Relaxed structures: Fm-3m ThSe(100) on P63/mmc Ru(10-10)

2 cells of ThSe(100) on 3 of Ru(10-10), with [011] along [0001]; the film is strained by +1.8% and −3.4% in the plane and +0.6% along its normal. The learned potential PET-MAD placed the film on the substrate, for up to three pairs of terminations. DFT then relaxed up to 6 Å on each side of the interface, with the rest of the substrate held and the rest of the film rigid, and the same atoms of each slab alone.

The strained slab of Fm-3m ThSe(100) alone (8 Se and 8 Th atoms), relaxed in r2SCAN+rVV10:
16
Lattice="0 4.2669 0 -8.0975 0 0 0 0 23.04" pbc="T T F"
Se -6.058 0.986 6.724
Se -2.009 0.986 6.724
Th -8.083 3.119 7.37
Th -4.034 3.119 7.37
Th -6.059 1.043 9.884
Th -2.01 1.043 9.884
Se -8.083 3.181 10.303
Se -4.035 3.181 10.303
Se -6.059 1.036 12.888
Se -2.01 1.036 12.888
Th -8.085 3.17 13.268
Th -4.036 3.17 13.268
Th -6.059 0.965 15.757
Th -2.01 0.965 15.757
Se -8.084 3.097 16.382
Se -4.035 3.097 16.382
